Relaxed surfaces of RuSb7Ag23LiO32 (C2)

Miller indices refer to the conventional cell with roughly a = 14.3 Å, b = 14.2 Å, c = 8.7 Å, beta = 90.1°. A slab's termination, or an adsorbate's site, needn't be the most stable one. Unless it was free, the lattice is the bulk crystal's, which may come from another functional.

A (110) slab (46 Ag, 2 Li, 64 O, 2 Ru and 14 Sb atoms, net moment 3.9 μB), relaxed in r2SCAN with the first 76 atoms held:
128
Lattice="8.6507 0 0 0.0478 10.063 0 0 0 34.3877" pbc="T T F"
Ag 4.436 3.982 11.729
O 4.194 0.663 11.809
Ag 2.136 1.298 11.815
Sb 2.214 6.538 11.783
O 4.221 6.745 11.846
O 2.349 8.564 11.75
Sb 4.373 8.769 11.761
O 2.37 4.576 11.905
Ag 0.099 3.418 11.999
O 0.217 6.64 11.962
O 6.397 8.783 11.966
Ag 6.462 1.771 12.158
O 2.049 6.632 13.802
O 4.525 8.719 13.787
Ag 2.198 3.59 13.945
O 6.698 6.766 13.933
O 8.53 8.606 13.893
Ag 4.24 1.588 13.963
O 8.551 4.611 13.997
Sb 0.048 6.571 13.997
Sb 6.533 8.786 13.993
O 6.546 0.679 14.104
Ag 6.521 3.957 14.314
Ag 2.152 9.372 14.272
Ag 8.512 1.436 14.466
Ag 4.373 6.118 14.458
O 1.917 1.624 15.042
O 4.488 3.659 14.981
O 0.196 6.605 15.957
O 6.376 8.698 15.956
Ag 0.048 4.129 16.482
Ag 4.31 8.884 16.547
Ag 2.225 6.3 16.616
Ag 6.495 0.896 16.748
O 2.3 9.581 16.821
Sb 4.373 3.678 16.94
O 4.258 5.638 16.926
Sb 2.118 1.481 16.993
O 4.138 1.658 16.976
Ag 6.548 6.675 16.977
O 2.352 3.505 17.111
O 6.395 3.511 17.116
Ag 8.647 8.623 17.115
O 0.144 1.429 17.272
Ag 2.285 8.493 18.765
O 2.016 1.396 19.014
O 4.609 3.677 18.961
O 6.83 5.612 18.962
Ag 4.506 6.691 18.979
Sb 6.629 3.663 19.138
Ag 0.235 6.191 19.14
O 8.602 3.386 19.196
Ag 6.61 8.844 19.233
Ru 0.048 1.364 19.295
O 6.73 1.645 19.258
O 8.637 9.522 19.337
Ag 4.373 1.187 19.475
Ag 2.252 3.918 19.719
O 2.2 6.566 19.89
O 4.553 8.861 19.867
O 6.495 3.869 21.098
O 0.158 1.355 21.2
Ag 6.642 6.421 21.263
Li 0.096 9.276 21.483
Ag 4.484 4.155 21.79
Sb 2.261 6.711 21.845
O 2.397 8.737 21.812
Sb 4.421 8.942 21.823
O 4.241 0.836 21.871
Ag 2.184 1.471 21.877
O 4.269 6.918 21.908
O 2.418 4.749 21.966
O 0.264 6.813 22.023
O 6.445 8.956 22.028
Ag 0.147 3.591 22.061
Ag 6.51 1.944 22.219
O 8.475 0.854 6.76
Ru 8.532 1.111 8.387
O 4.802 3.408 8.551
O 8.57 3.017 8.67
O 6.94 5.348 8.771
O 1.657 1.09 8.958
O 6.734 1.435 9.025
Sb 6.639 3.48 9.108
Ag 3.753 5.206 9.088
Ag 0.282 5.867 9.17
Ag 2.14 8.925 9.283
Ag 6.491 8.862 9.273
O 8.533 9.472 9.254
Ag 4.182 1.366 9.517
O 2.189 6.551 9.78
O 4.429 8.835 9.8
Ag 1.948 3.281 9.854
Ag 6.623 6.396 10.94
O 6.476 3.684 11.027
Li 8.483 9.461 11.376
O 0.069 1.288 11.571
O 2.098 6.837 23.864
O 8.574 8.795 23.921
O 4.562 8.895 23.858
Ag 2.205 3.679 23.994
O 8.577 4.815 24.035
O 6.762 6.95 24.015
O 6.581 0.836 24.086
Ag 4.19 1.627 24.127
Ag 6.448 4.357 24.087
Sb 0.108 6.76 24.058
Sb 6.559 8.943 24.056
Ag 2.106 9.763 24.231
Ag 8.473 1.598 24.63
O 4.49 3.903 24.828
Ag 3.863 6.62 25.199
O 1.303 2.588 25.739
O 0.272 6.89 26.03
O 6.435 8.961 26.051
Ag 8.092 3.826 26.405
Ag 4.198 9.236 26.419
O 3.98 1.871 26.618
Ag 8.694 9.275 26.583
O 2.128 9.961 26.574
Ag 6.419 1.053 26.746
Ag 6.914 6.361 26.689
Sb 4.591 3.845 26.769
Ag 1.669 5.508 26.824
O 4.912 5.756 26.954
Sb 2.129 1.774 27.334
O 6.253 3.153 27.431
O 2.861 3.969 27.64

A (100) slab (46 Ag, 2 Li, 64 O, 2 Ru and 14 Sb atoms, net moment 6 μB), relaxed in r2SCAN with the first 48 atoms held:
128
Lattice="8.6507 0 0 0 14.1084 0 0 0 28.7933" pbc="T T F"
O 0.062 7.388 12.137
O 0.1 0.699 12.206
O 8.434 3.573 12.186
O 4.43 3.729 12.192
O 4.146 6.546 12.237
O 8.506 10.241 12.181
O 4.513 10.613 12.224
O 4.162 13.439 12.196
Sb 6.533 10.477 12.339
Sb 6.437 3.629 12.384
Ag 2.13 0.015 12.451
Ag 2.089 6.987 12.694
Ag 2.156 10.241 12.928
Ag 6.452 0.021 12.971
Ag 2.057 3.841 12.999
Ag 6.414 7.074 13.272
O 6.734 11.968 13.605
O 6.281 2.167 13.698
O 6.499 4.921 13.858
O 6.399 9.223 13.859
Ag 0.139 12.247 14.143
Ag 4.215 1.876 14.245
Ag 0.052 8.342 14.336
Ag 4.193 5.659 14.407
Ag 4.41 12.713 14.387
Ag 8.551 1.288 14.458
Ag 4.388 8.93 14.548
Ag 8.464 5.193 14.651
O 2.204 2.169 14.935
O 2.104 11.975 14.935
O 2.322 9.221 15.095
O 1.869 4.914 15.189
Ag 2.189 0.02 15.522
Ag 2.15 7.075 15.822
Ag 6.546 10.895 15.794
Ag 6.447 3.187 15.866
Ag 6.514 14.041 16.099
Ag 6.473 7.069 16.343
Sb 2.166 10.683 16.409
Sb 2.07 3.422 16.455
O 0.096 3.187 16.613
O 4.09 3.559 16.569
O 4.44 6.384 16.597
O 8.503 7.753 16.587
O 0.169 10.628 16.607
O 4.173 10.783 16.601
O 4.457 13.6 16.556
O 8.541 0.334 16.656
Ag 4.413 5.334 7.426
Ag 8.464 8.614 7.495
O 2.139 4.977 7.705
O 2.075 9.161 7.712
O 2.406 2.127 7.876
O 1.62 12.007 7.996
Ag 2.143 7.072 8.055
Ag 1.962 0.021 8.312
Ag 4.475 1.463 8.268
Ag 8.107 12.356 8.318
Ag 6.468 3.684 8.824
Ag 6.307 10.133 8.849
Sb 2.092 3.618 9.061
Ag 6.484 6.964 9.105
Sb 2.038 10.484 9.11
O 4.08 10.603 9.341
O 8.401 0.689 9.419
O 0.083 3.587 9.386
O 4.185 3.756 9.38
O 4.446 6.597 9.4
O 8.625 10.2 9.39
O 4.488 13.45 9.41
Ag 6.446 0.026 9.462
O 8.485 7.338 9.498
O 2.259 5.028 10.605
O 1.876 9.033 10.586
O 1.947 2.297 10.653
Li 0.201 5.64 10.681
O 2.28 11.77 10.74
Sb 8.631 2.077 10.783
Sb 4.247 5.215 10.802
Ru 8.615 8.745 10.811
O 6.306 11.807 10.818
Sb 4.266 12.055 10.767
O 6.606 2.249 10.911
Ag 4.167 8.518 10.858
O 6.272 5.074 10.975
O 6.625 8.943 11.025
Ag 4.161 1.476 11.137
Ag 0.085 12.653 11.099
Ag 8.518 5.599 17.695
Ag 4.442 8.53 17.657
O 1.978 1.889 17.769
O 2.331 12.128 17.818
Ag 4.436 1.464 17.935
O 1.997 9.303 17.882
Ru 8.639 1.69 17.982
O 2.297 4.753 17.975
Sb 4.337 5.001 18.026
Sb 8.623 9.131 18.01
Sb 4.355 12.269 17.992
O 6.323 4.716 18.053
O 6.656 9.351 18.14
Li 8.402 12.695 18.112
O 6.726 1.979 18.208
O 6.343 12.083 18.189
O 0.118 0.284 19.296
Ag 2.157 7.081 19.331
O 8.629 3.146 19.404
O 4.115 6.396 19.383
O 0.202 7.743 19.375
O 8.52 10.641 19.407
O 4.418 10.81 19.413
O 4.157 13.651 19.393
O 4.523 3.549 19.452
Sb 6.564 3.43 19.683
Sb 6.511 10.672 19.732
Ag 2.119 14.018 19.688
Ag 2.296 3.079 19.944
Ag 2.135 10.738 19.969
Ag 0.496 5.302 20.475
Ag 6.641 7.076 20.482
Ag 4.128 8.517 20.525
Ag 6.46 0.018 20.738
O 6.983 4.953 20.797
O 6.197 9.181 20.918
O 6.528 2.107 21.082
O 6.464 12.032 21.089
Ag 0.139 1.559 21.299
Ag 4.19 12.389 21.367

A (110) slab (46 Ag, 2 Li, 64 O, 2 Ru and 14 Sb atoms, net moment 4.1 μB), relaxed in r2SCAN with the first 64 atoms held:
128
Lattice="8.6507 0 0 0.0478 10.063 0 0 0 33.049" pbc="T T F"
O 2.001 6.459 12.308
O 4.478 8.546 12.293
O 6.65 6.593 12.439
O 8.482 8.433 12.399
Ag 4.193 1.415 12.469
Ag 2.15 3.417 12.451
O 8.503 4.438 12.503
Sb 8.651 6.398 12.503
Sb 6.485 8.613 12.499
O 6.499 0.506 12.61
Ag 6.473 3.784 12.82
Ag 2.105 9.199 12.778
Ag 8.464 1.263 12.972
Ag 4.325 5.945 12.964
O 1.869 1.451 13.548
O 4.44 3.486 13.487
O 0.148 6.432 14.463
O 6.329 8.525 14.462
Ag 8.651 3.956 14.988
Ag 2.178 6.127 15.122
Ag 4.263 8.711 15.053
Ag 6.447 0.723 15.254
O 2.252 9.408 15.327
Sb 4.325 3.506 15.446
O 4.21 5.465 15.432
Sb 2.07 1.308 15.499
O 4.09 1.485 15.482
Ag 6.5 6.502 15.483
O 2.304 3.332 15.617
O 6.347 3.338 15.622
Ag 8.599 8.45 15.621
O 0.096 1.256 15.778
Ag 2.237 8.32 17.272
O 1.969 1.223 17.52
O 4.561 3.504 17.467
O 6.782 5.439 17.468
Ag 4.458 6.519 17.485
Sb 6.581 3.49 17.644
Ag 0.187 6.018 17.646
O 8.554 3.213 17.702
Ag 6.562 8.671 17.739
Ru 8.651 1.191 17.801
O 6.682 1.472 17.764
O 8.589 9.349 17.843
Ag 4.325 1.014 17.981
Ag 2.204 3.745 18.225
O 2.152 6.393 18.396
O 4.505 8.688 18.373
O 6.447 3.696 19.604
O 0.11 1.182 19.706
Ag 6.594 6.248 19.769
Li 0.048 9.103 19.989
Ag 4.436 3.982 20.296
O 2.349 8.564 20.318
Sb 4.373 8.769 20.329
O 4.194 0.663 20.377
Ag 2.136 1.298 20.383
Sb 2.214 6.538 20.351
O 4.221 6.745 20.414
O 2.37 4.576 20.472
O 0.217 6.64 20.529
O 6.397 8.783 20.534
Ag 0.099 3.418 20.567
Ag 6.462 1.771 20.725
O 1.362 1.122 6.886
O 6.904 1.288 7.29
O 4.646 2.957 7.311
O 6.555 5.167 7.256
Sb 6.52 3.288 7.715
Ag 8.611 5.906 7.723
Ag 2.164 8.67 7.655
Ag 4.325 0.815 7.778
Ag 4.345 5.799 7.77
Ag 6.599 8.468 7.789
Ru 8.63 1.022 7.922
O 8.52 3.076 8.049
Ag 2.404 3.312 8.02
O 8.618 9.09 7.964
O 2.085 6.25 8.291
O 4.454 8.631 8.274
O 6.292 3.506 9.637
O 0.023 0.888 9.787
Ag 6.551 6.068 9.758
Li 8.58 8.839 9.961
Ag 2.099 1.111 10.212
Ag 4.267 3.758 10.208
O 4.148 0.526 10.318
Sb 2.159 6.37 10.252
O 4.18 6.597 10.297
O 2.318 8.404 10.295
Sb 4.333 8.63 10.253
O 2.266 4.406 10.385
Ag 0.059 3.335 10.481
O 0.163 6.5 10.461
O 6.346 8.621 10.475
Ag 6.434 1.645 10.763
O 2.053 6.639 22.382
O 4.534 8.719 22.361
Ag 4.251 1.541 22.49
Ag 2.189 3.603 22.549
O 8.598 4.601 22.54
O 6.691 6.767 22.519
O 8.531 8.592 22.483
Sb 0.046 6.555 22.581
Sb 6.527 8.795 22.598
O 6.591 0.688 22.654
Ag 8.635 1.318 22.864
Ag 6.631 3.88 22.889
Ag 4.401 5.977 22.865
Ag 2.327 8.971 23.258
O 4.579 3.593 23.444
O 2.033 1.466 23.477
O 0.18 6.567 24.551
O 6.424 8.767 24.579
Ag 2.327 6.238 25.077
Ag 6.454 6.331 25.135
Ag 6.856 1.19 25.203
Ag 8.37 4.116 25.22
Ag 0.12 8.988 25.178
Ag 4.374 9.234 25.236
Sb 2.074 1.608 25.418
O 2.423 3.628 25.355
Sb 4.438 3.658 25.383
O 4.372 5.589 25.608
O 2.238 9.73 25.662
O 4.014 1.725 25.846
O 6.253 3.356 25.857
O 0.298 1.92 25.974

A (001) slab (46 Ag, 2 Li, 64 O, 2 Ru and 14 Sb atoms, net moment 3.6 μB), relaxed in r2SCAN with the first 63 atoms held:
128
Lattice="10.0631 0 0 -0.1732 10.0616 0 0 0 30.0113" pbc="T T F"
Ag 6.142 1.223 11.627
O 1.405 3.282 11.57
O 6.465 4.475 11.589
Ag 3.433 8.474 11.604
O 1.263 9.363 11.572
Sb 1.355 1.256 11.713
Ag 4.006 3.952 11.713
Sb 6.446 6.435 11.713
Ag 8.937 8.969 11.713
Ag 8.537 3.457 11.822
Ag 1.241 6.041 11.799
O 4.487 6.42 11.837
O 3.38 1.34 11.856
O 9.463 1.303 11.855
O 8.468 6.47 11.939
O 1.57 1.235 13.736
O 5.558 1.39 13.697
O 6.629 6.596 13.734
O 0.553 6.306 13.814
Ag 1.641 8.25 13.833
Ag 6.216 9.203 13.849
Sb 3.597 1.267 13.862
Ag 8.838 1.299 13.915
Ag 6.545 3.429 13.874
Ag 0.763 3.756 13.948
Ag 3.835 6.101 13.872
O 3.569 9.374 13.914
O 3.504 3.285 14.037
Sb 8.654 6.477 13.958
O 8.739 8.497 14.069
O 8.513 4.525 14.151
O 8.963 0.613 15.937
O 3.504 1.437 15.861
O 3.539 5.432 15.9
O 8.716 6.746 15.933
Ag 3.953 8.615 15.874
Li 1.042 0.896 16.038
Ag 6.727 1.474 15.963
Sb 3.574 3.471 16.038
Ag 6.016 5.956 16.038
Ru 8.781 8.769 16.038
Ag 1.522 6.589 16.114
O 6.76 8.669 16.144
O 0.623 8.81 16.139
O 1.541 3.367 16.216
O 5.535 3.471 16.177
Ag 8.711 3.939 16.203
O 4.542 8.428 17.926
O 3.389 3.398 18.04
O 8.51 8.723 18.008
Ag 3.907 0.666 18.128
Sb 6.492 8.603 18.119
Ag 8.385 1.621 18.244
Sb 1.37 3.457 18.215
O 9.476 3.568 18.163
Ag 6.198 3.778 18.205
Ag 9.26 6.212 18.228
Ag 3.48 6.441 18.203
Ag 1.311 8.697 18.162
O 6.46 0.5 18.263
O 1.373 1.43 18.34
O 6.645 6.58 18.342
O 1.458 5.419 18.38
O 2.976 1.735 6.196
O 8.869 7.5 6.28
O 3.627 5.052 6.646
Li 0.834 1.851 6.684
Ag 2.379 9.869 6.946
O 9.578 0.439 7.03
Ag 2.081 6.552 6.995
Ag 6.165 1.001 7.213
Sb 3.446 3.239 7.256
Ru 8.943 8.819 7.337
O 6.961 9.096 7.399
O 5.37 2.973 7.461
O 0.995 8.339 7.479
O 1.444 3.45 7.568
Ag 5.336 5.704 7.85
Ag 7.932 5.012 8.932
O 4.587 8.641 9.078
O 8.583 8.464 9.186
O 3.359 3.194 9.268
Sb 6.507 8.673 9.329
Ag 3.933 0.7 9.445
Ag 8.364 1.823 9.377
Sb 1.344 3.48 9.546
O 9.475 3.661 9.451
O 6.506 6.584 9.521
Ag 9.92 6.712 9.549
Ag 3.377 6.804 9.458
Ag 1.403 8.967 9.472
O 6.697 0.541 9.711
O 1.288 1.468 9.718
Ag 5.845 3.363 9.659
O 1.667 5.418 9.764
O 6.517 8.396 11.347
Ag 4.403 3.212 20.134
O 6.474 8.413 20.138
O 1.491 3.264 20.187
O 6.421 4.419 20.236
Ag 6.082 0.876 20.333
O 1.177 9.36 20.289
Sb 1.334 1.263 20.406
Ag 8.575 3.612 20.403
Sb 6.358 6.398 20.366
O 9.447 1.323 20.528
Ag 1.175 5.957 20.477
O 4.395 6.422 20.492
O 8.429 6.372 20.548
Ag 3.103 8.222 20.469
O 3.396 1.136 20.617
Ag 8.813 9.058 20.682
Ag 3.58 5.013 22
Ag 8.012 1.566 22.246
O 6.567 6.352 22.339
O 5.619 0.945 22.436
O 1.578 1.629 22.377
O 0.527 6.401 22.459
Sb 8.619 6.378 22.528
Sb 3.629 1.27 22.609
Ag 0.202 3.31 22.763
Ag 6.246 3.779 22.765
Ag 1.585 8.271 22.876
Ag 6.661 9.193 22.854
O 4.002 3.098 23.075
O 8.52 4.542 23.131
O 8.515 8.153 23.2
O 3.124 9.676 23.422

A (111) slab (46 Ag, 2 Li, 64 O, 2 Ru and 14 Sb atoms, net moment 3 μB), relaxed in r2SCAN with the first 58 atoms held:
128
Lattice="10.0631 0 0 -0.2143 13.2998 0 0 0 28.486" pbc="T T F"
Ag 3.391 3.725 11.59
Sb 3.318 10.341 11.704
Ag 3.794 0.447 11.769
O 1.285 10.145 11.771
O 5.279 10.25 11.809
O 0.512 0.641 11.859
O 6.588 0.913 11.987
Ag 8.896 4.03 11.995
Sb 8.613 0.677 12.08
O 1.222 4.421 12.144
O 1.117 7.293 12.125
Ag 8.455 10.589 12.134
Ag 8.13 7.501 12.176
O 3.284 11.92 12.874
Ag 1.6 2.105 13.138
O 3.133 8.983 13.177
Sb 1.114 8.914 13.348
Ag 5.761 12.228 13.321
Ag 5.928 5.845 13.436
O 9.221 9.033 13.381
O 8.698 2.139 13.477
Sb 1.141 5.814 13.522
Ag 5.943 9.164 13.55
O 3.166 5.785 13.686
O 9.249 5.757 13.66
Ag 6.175 2.819 13.77
Ag 1.267 12.66 13.79
O 8.461 12.897 13.754
O 3.528 2.906 13.93
O 1.191 7.446 14.732
O 1.203 10.297 14.75
Ag 3.912 1.055 14.925
O 1.356 4.482 15.046
Ag 8.323 7.415 15.037
O 5.343 4.625 15.116
O 6.719 0.92 15.166
Ru 8.74 1.065 15.15
Sb 3.383 4.425 15.162
Ag 8.623 4.415 15.223
Ag 9.004 10.998 15.15
O 0.582 1.03 15.254
Ag 3.792 7.862 15.276
Ag 3.225 11.188 15.28
O 6.251 8.34 15.522
O 6.39 11.203 15.476
O 8.749 2.578 16.313
O 4.287 12.877 16.362
Li 0.828 2.727 16.574
O 3.29 5.844 16.608
Ag 6.33 6.059 16.577
Sb 6.236 12.885 16.622
O 8.254 13.048 16.616
Ag 1.026 9.393 16.7
Ag 1.056 12.928 16.717
O 3.29 3.253 16.79
Ag 0.549 6.259 16.847
Ag 6.512 3.215 16.892
Sb 6.232 9.747 16.891
O 7.956 5.758 6.44
Li 0.682 8.462 7.425
O 2.542 8.129 7.673
O 7.958 8.425 7.744
O 4.303 10.518 7.734
Ag 6.085 9.417 7.771
Ru 8.052 6.561 7.88
O 9.946 6.909 8.127
O 1.052 2.814 8.229
Ag 0.827 4.943 8.27
Ag 8.867 3.07 8.37
O 0.935 10.161 8.475
Ag 3.379 6.488 8.639
O 6.278 6.633 8.576
Sb 2.814 9.765 8.661
Ag 8.81 0.19 8.754
O 6.607 3.425 8.848
Ag 3.072 3.398 8.856
O 6.55 0.544 9.006
Ag 4.523 12.685 9.118
O 8.271 5.51 9.461
Ag 8.965 9.457 9.601
O 4.375 5.036 9.821
Ag 6.711 11.257 9.836
Ag 0.968 1.686 10.015
Sb 6.319 5.113 9.951
O 2.964 11.382 9.997
Ag 0.497 11.875 10.116
Ag 0.492 7.032 10.158
Sb 6.376 2.006 10.284
O 3.411 8.852 10.313
O 4.43 1.968 10.372
Ag 6.218 8.615 10.421
O 8.423 1.99 10.569
O 8.347 12.369 10.932
O 6.459 3.744 11.405
O 6.316 6.499 11.39
Ag 3.733 6.822 11.578
O 4.302 9.591 16.92
O 8.251 9.529 17.02
Ag 3.556 1.198 17.692
O 7.975 6.537 17.994
O 6.307 11.44 18.041
O 0.248 8.005 18.146
Ag 3.1 10.781 18.146
O 6.298 0.802 18.203
O 1.307 4.303 18.281
Sb 3.353 4.723 18.271
O 5.287 4.516 18.367
O 1.32 1.349 18.603
Sb 8.417 8.306 18.579
O 6.426 8.697 18.583
O 1.417 11.952 18.617
Ag 8.656 4.781 18.836
Ag 8.115 1.744 18.958
Ag 4.916 7.357 19.049
Ag 2.259 8.211 19.103
Ag 8.121 12.029 19.25
O 3.209 6.234 19.456
Ag 5.375 2.585 19.586
Ag 4.681 13.084 19.607
Sb 1.24 2.947 19.744
Ag 0.375 10.306 19.705
O 3.158 3.385 19.797
O 9.407 3.175 19.957
Sb 1.306 13.26 20.147
O 8.77 9.054 20.256
O 9.693 12.559 20.641
O 2.999 12.711 20.786
O 1.428 1.66 21.184
